Relaxed point defects in InB3O6 (C2)

Each is one defect in a periodic cell, named by the atoms that it adds and removes. Nearby atoms may have rearranged, and its site needn't be the most stable one. Unless it was free, the lattice is the bulk crystal's, which may come from another functional.

One interstitial Cu atom (B24CuIn8O48, charge +1), loosely relaxed in r2SCAN:
81
Lattice="-5.8338 5.9729 -6.4975 -5.8338 -5.9729 -6.4975 -6.5042 5.9729 6.5301" pbc="T T T"
B -9.948 -1.714 -11.059
B -8.767 2.448 -9.761
O -10.002 1.759 -9.542
O -11.621 0.348 -8.582
O -8.453 3.255 -8.557
O -8.443 -2.722 -8.53
O -14.592 3.225 -8.539
B -10.611 1.311 -8.441
B -13.568 4.168 -8.394
O -7.315 -1.36 -7.082
O -10.442 1.628 -7.112
O -13.463 4.548 -7.075
O -7.333 4.58 -7.084
In -12.004 0.057 -6.483
In -5.883 0.165 -6.507
In -15.046 2.997 -6.463
In -8.955 3.028 -6.494
In -11.995 5.971 -6.469
Cu -5.901 -2.891 -6.033
O -7.315 -4.189 -5.877
O -10.493 -1.338 -5.858
O -13.594 1.571 -5.859
O -7.454 1.622 -5.862
O -16.598 4.572 -5.867
O -10.471 4.613 -5.869
B -4.191 -1.727 -4.554
B -13.479 7.16 -4.554
B -7.276 7.22 -4.575
B -10.305 -1.668 -4.528
B -7.346 1.218 -4.544
B -10.302 4.288 -4.539
O -6.308 6.223 -4.477
O -9.301 -2.64 -4.412
O -6.306 0.287 -4.418
O -15.444 3.305 -4.38
O -9.297 3.324 -4.407
O -12.46 6.223 -4.403
O -4.725 -1.206 -3.461
O -8.05 1.538 -3.466
O -4.755 4.71 -3.488
O -14.195 7.527 -3.494
O -8.034 7.496 -3.532
O -10.913 4.72 -3.439
B -5.971 -0.535 -3.219
B -9.125 2.446 -3.226
B -2.928 2.417 -3.237
B -12.133 5.416 -3.204
B -5.974 5.413 -3.245
B -9.105 8.404 -3.243
O -7.032 -1.457 -2.975
O -4.151 1.725 -2.991
O -10.35 1.755 -2.978
O -7.058 4.532 -2.978
O -10.317 7.698 -2.994
O -13.216 4.521 -2.943
O -11.953 0.348 -2.009
O -5.797 0.348 -2.042
O -8.794 3.271 -2.031
O -11.952 6.322 -2.034
B -10.948 1.315 -1.88
B -4.771 1.289 -1.9
B -13.927 4.198 -1.873
B -7.758 4.203 -1.896
B -10.926 7.267 -1.895
B -13.928 10.162 -1.876
O -4.595 1.602 -0.567
O -7.639 4.584 -0.575
O -10.755 7.593 -0.562
O -10.76 1.647 -0.544
In -9.163 2.976 0.032
In -3.193 3.066 -0.007
In -12.281 11.856 0.03
O -7.737 1.56 0.619
O -11.041 4.465 0.627
B -7.648 7.162 1.96
O -9.618 3.364 2.078
O -6.616 6.232 2.1
O -8.348 7.502 3.041
O -5.064 4.737 3.077
B -6.295 5.425 3.3
O -7.366 4.519 3.56

One interstitial Cu atom (B24CuIn8O48, charge +3), loosely relaxed in r2SCAN:
81
Lattice="-5.8338 5.9729 -6.4975 -5.8338 -5.9729 -6.4975 -6.5042 5.9729 6.5301" pbc="T T T"
B -13.065 1.326 -11.184
B -9.918 -1.676 -11.02
B -8.829 2.423 -9.806
O -10.092 1.798 -9.603
O -11.719 0.405 -8.634
O -8.512 3.235 -8.618
B -10.698 1.349 -8.497
O -14.496 3.15 -8.547
O -8.46 -2.645 -8.428
B -13.484 4.103 -8.406
O -10.511 1.648 -7.161
O -13.416 4.517 -7.093
O -7.413 4.477 -7.087
O -7.097 -1.501 -6.93
In -12.034 0.122 -6.471
In -5.832 0.333 -6.47
In -9.017 2.996 -6.508
In -5.835 5.627 -6.492
In -11.981 5.944 -6.458
Cu -5.834 -2.866 -6.432
In -14.996 3.039 -6.443
O -7.26 -4.047 -5.983
O -7.52 1.589 -5.856
O -10.541 -1.271 -5.801
O -13.621 1.579 -5.788
O -16.528 4.582 -5.849
O -10.465 4.61 -5.841
B -4.175 -1.718 -4.639
O -6.282 6.298 -4.567
B -10.326 -1.59 -4.466
B -7.417 1.167 -4.534
B -10.313 4.266 -4.513
B -13.523 7.089 -4.549
O -9.295 -2.542 -4.385
O -6.341 0.276 -4.417
O -9.376 3.236 -4.398
O -12.499 6.166 -4.376
O -12.429 0.324 -4.321
O -15.405 3.369 -4.313
O -8.076 7.513 -3.704
O -4.662 -1.137 -3.565
O -8.138 1.449 -3.458
O -4.793 4.759 -3.499
O -14.28 7.473 -3.526
O -10.889 4.733 -3.403
O -10.913 -1.194 -3.341
B -6.016 5.468 -3.286
B -9.098 8.434 -3.271
B -5.94 -0.539 -3.237
B -9.157 2.41 -3.205
B -2.915 2.48 -3.182
B -12.103 5.429 -3.165
O -7.123 4.6 -3.08
O -6.91 -1.55 -2.976
O -4.129 1.77 -2.954
O -10.315 7.739 -3.026
O -10.386 1.762 -2.832
O -13.164 4.51 -2.828
O -5.763 0.318 -2.055
O -8.759 3.261 -2.049
B -7.752 4.235 -1.966
O -11.938 6.371 -2.02
O -12 0.371 -1.887
B -4.774 1.287 -1.897
B -10.914 7.325 -1.916
B -13.992 10.125 -1.908
B -11.078 1.402 -1.78
B -13.862 4.153 -1.775
O -4.647 1.593 -0.55
O -7.593 4.6 -0.634
O -10.74 7.679 -0.582
O -10.955 1.897 -0.437
In -8.999 2.992 0.011
In -3.34 3.077 0.039
O -11.076 4.481 0.533
O -7.746 1.476 0.61
O -9.648 3.336 1.987
B -7.635 7.216 2.042
O -8.301 7.599 3.137
B -6.315 5.459 3.349
O -7.403 4.561 3.577

One interstitial Cu atom (B24CuIn8O48, charge -1), relaxed in r2SCAN:
81
Lattice="-5.8338 5.9729 -6.4975 -5.8338 -5.9729 -6.4975 -6.5042 5.9729 6.5301" pbc="T T T"
B -13.085 1.432 -10.997
O -9.823 1.607 -9.495
O -11.574 0.317 -8.585
O -8.52 -2.578 -8.547
O -8.574 3.404 -8.531
O -14.764 3.471 -8.516
B -10.528 1.234 -8.423
O -7.445 -1.189 -7.116
O -10.397 1.595 -7.097
O -7.351 4.687 -7.056
O -13.385 4.516 -7.01
In -8.946 -2.788 -6.466
In -8.934 3.035 -6.466
In -5.898 0.114 -6.432
In -15.071 3.079 -6.427
O -10.553 -1.389 -5.939
O -13.553 1.702 -5.862
O -10.51 4.644 -5.861
O -7.389 1.681 -5.829
O -7.331 -3.898 -5.727
B -4.338 -1.821 -4.549
B -13.347 1.364 -4.543
B -7.192 1.382 -4.49
B -4.339 4.121 -4.547
B -10.372 4.276 -4.542
O -6.407 6.302 -4.451
B -13.337 7.366 -4.472
O -12.388 0.352 -4.444
O -9.314 3.376 -4.404
O -6.164 0.445 -4.337
O -12.31 6.426 -4.315
O -5.086 4.51 -3.519
O -11.076 4.606 -3.46
O -4.868 -1.334 -3.415
O -7.811 1.825 -3.412
O -13.906 1.852 -3.433
O -14.007 7.802 -3.409
O -7.889 7.794 -3.388
B -6.172 5.437 -3.261
B -5.979 -0.473 -3.166
O -10.181 1.581 -3.183
B -9.068 2.487 -3.23
B -12.157 5.492 -3.181
B -15.248 8.505 -3.22
B -9.113 8.501 -3.162
O -13.394 4.79 -2.988
O -7.205 -1.183 -2.941
O -3.836 1.492 -2.864
O -7.37 4.751 -2.929
O -10.158 7.584 -2.854
O -11.52 -0.121 -2.212
B -10.32 0.621 -2.232
O -5.671 0.346 -1.962
O -8.946 3.294 -1.974
B -1.787 -1.546 -1.878
B -14.051 4.392 -1.901
O -11.855 6.26 -1.944
B -7.838 -1.623 -1.848
B -4.591 1.226 -1.8
B -7.962 4.299 -1.801
B -10.827 7.196 -1.779
O -9.485 0.437 -1.201
O -4.491 1.637 -0.495
O -7.749 4.678 -0.525
O -10.706 7.551 -0.458
In -12.142 0.027 -0.085
In -9.503 2.29 -0.115
In -6.248 6.003 -0.03
In -6.188 0.067 0.077
Cu -11.972 2.513 0.169
O -7.661 1.648 0.683
O -11.344 4.374 0.711
O -10.917 10.425 0.652
B -4.799 4.053 1.834
O -9.745 3.306 2.064
O -3.665 3.293 2.116
O -9.776 9.2 2.154
O -5.813 4.145 2.686
B -6.485 5.328 3.162
B -9.337 8.428 3.34
O -7.808 5.019 3.566

One interstitial Cu atom (B24CuIn8O48, atomic moments summing to 0.7 μB), loosely relaxed in r2SCAN:
81
Lattice="-5.8338 5.9729 -6.4975 -5.8338 -5.9729 -6.4975 -6.5042 5.9729 6.5301" pbc="T T T"
B -9.942 -1.709 -11.056
B -8.765 2.449 -9.76
O -10.001 1.759 -9.544
O -11.621 0.352 -8.59
O -8.444 3.244 -8.557
O -8.436 -2.727 -8.542
O -14.589 3.225 -8.539
B -10.613 1.313 -8.444
B -13.561 4.16 -8.389
O -7.305 -1.365 -7.094
O -10.444 1.635 -7.117
O -13.453 4.544 -7.073
O -7.322 4.563 -7.082
In -12 0.056 -6.486
In -5.88 0.16 -6.501
In -15.048 3.001 -6.466
In -8.952 3.025 -6.491
In -11.999 5.976 -6.471
Cu -5.889 -2.901 -6.025
O -7.336 -4.201 -5.865
O -13.604 1.569 -5.855
O -7.462 1.609 -5.858
O -16.595 4.57 -5.863
O -10.47 4.62 -5.867
O -10.487 -1.331 -5.846
B -13.484 7.153 -4.553
B -7.289 7.21 -4.567
B -10.298 -1.659 -4.517
B -4.178 -1.715 -4.537
B -7.356 1.203 -4.542
B -10.295 4.296 -4.539
O -6.312 6.226 -4.46
O -9.292 -2.625 -4.394
O -6.314 0.279 -4.408
O -15.441 3.309 -4.373
O -9.289 3.334 -4.405
O -12.464 6.218 -4.398
O -8.066 1.523 -3.469
O -4.744 4.72 -3.484
O -14.2 7.517 -3.493
O -8.048 7.487 -3.522
O -4.716 -1.194 -3.443
O -10.901 4.731 -3.437
B -5.971 -0.534 -3.215
B -9.127 2.449 -3.232
B -2.934 2.419 -3.237
B -12.128 5.418 -3.204
B -5.969 5.417 -3.246
B -9.108 8.41 -3.241
O -7.021 -1.47 -2.969
O -4.166 1.738 -2.993
O -10.361 1.767 -2.997
O -7.04 4.517 -2.987
O -10.329 7.712 -3.005
O -13.201 4.508 -2.948
O -11.967 0.363 -2.032
O -5.812 0.358 -2.049
O -8.785 3.269 -2.049
O -11.957 6.33 -2.047
B -10.957 1.321 -1.898
B -4.787 1.298 -1.903
B -13.917 4.187 -1.879
B -7.746 4.192 -1.907
B -10.935 7.276 -1.906
B -13.918 10.149 -1.872
O -10.754 1.645 -0.566
O -4.612 1.609 -0.571
O -7.622 4.577 -0.59
O -10.76 7.6 -0.575
In -9.165 2.983 0.031
In -3.194 3.067 -0.003
In -12.28 11.87 0.029
O -7.741 1.554 0.622
O -11.026 4.48 0.648
B -7.664 7.15 1.959
O -9.608 3.375 2.104
O -6.632 6.221 2.1
O -8.372 7.482 3.037
O -5.064 4.745 3.085
B -6.299 5.429 3.3
O -7.359 4.508 3.563

One interstitial Cu atom (B24CuIn8O48, charge +2, atomic moments summing to 1 μB), loosely relaxed in r2SCAN:
81
Lattice="-5.8338 5.9729 -6.4975 -5.8338 -5.9729 -6.4975 -6.5042 5.9729 6.5301" pbc="T T T"
B -9.937 -1.677 -11.033
B -8.81 2.424 -9.787
O -10.068 1.784 -9.575
O -11.69 0.384 -8.607
O -8.485 3.224 -8.587
O -8.461 -2.648 -8.467
B -10.676 1.337 -8.471
O -14.532 3.184 -8.543
B -13.512 4.128 -8.4
O -10.499 1.645 -7.137
O -13.436 4.534 -7.084
O -7.387 4.502 -7.082
O -7.112 -1.491 -6.983
In -12.033 0.105 -6.472
In -5.827 0.275 -6.476
In -15.013 3.041 -6.453
In -9.002 3.003 -6.496
In -5.837 5.738 -6.489
In -11.987 5.958 -6.462
Cu -5.824 -2.884 -6.412
O -7.285 -4.102 -5.942
O -7.496 1.593 -5.864
O -16.559 4.594 -5.854
O -10.526 -1.29 -5.831
O -13.622 1.579 -5.81
O -10.461 4.616 -5.849
B -4.157 -1.694 -4.594
B -13.516 7.11 -4.553
B -7.274 7.267 -4.648
B -10.316 -1.605 -4.496
B -7.4 1.173 -4.544
B -10.303 4.286 -4.519
O -6.303 6.279 -4.526
O -9.291 -2.559 -4.395
O -6.331 0.276 -4.416
O -9.347 3.272 -4.397
O -12.484 6.192 -4.39
O -15.427 3.358 -4.34
O -8.081 7.498 -3.637
O -4.671 -1.153 -3.51
O -8.126 1.464 -3.473
O -4.792 4.743 -3.492
O -14.261 7.476 -3.515
O -10.91 -1.196 -3.379
O -10.886 4.749 -3.413
B -6.011 5.456 -3.269
B -9.105 8.432 -3.264
B -5.943 -0.539 -3.226
B -9.155 2.415 -3.214
B -2.928 2.475 -3.199
B -12.11 5.432 -3.178
O -6.944 -1.519 -2.969
O -4.145 1.772 -2.965
O -7.11 4.581 -3.044
O -10.337 7.76 -3.018
O -10.389 1.762 -2.892
O -13.175 4.515 -2.875
O -5.781 0.34 -2.05
O -8.763 3.247 -2.04
O -11.947 6.368 -2.027
O -11.985 0.361 -1.929
B -4.78 1.3 -1.898
B -7.758 4.219 -1.94
B -10.93 7.328 -1.913
B -13.967 10.124 -1.892
B -11.043 1.38 -1.819
B -13.871 4.171 -1.814
O -4.636 1.607 -0.555
O -7.615 4.592 -0.613
O -10.754 7.667 -0.577
O -10.922 1.851 -0.483
In -9.062 3.005 0.027
In -3.279 3.076 0.027
O -7.756 1.507 0.613
O -11.029 4.497 0.583
O -9.632 3.348 2.035
B -7.655 7.202 2.017
O -6.625 6.27 2.151
O -8.323 7.581 3.108
B -6.314 5.446 3.333
O -7.386 4.534 3.576
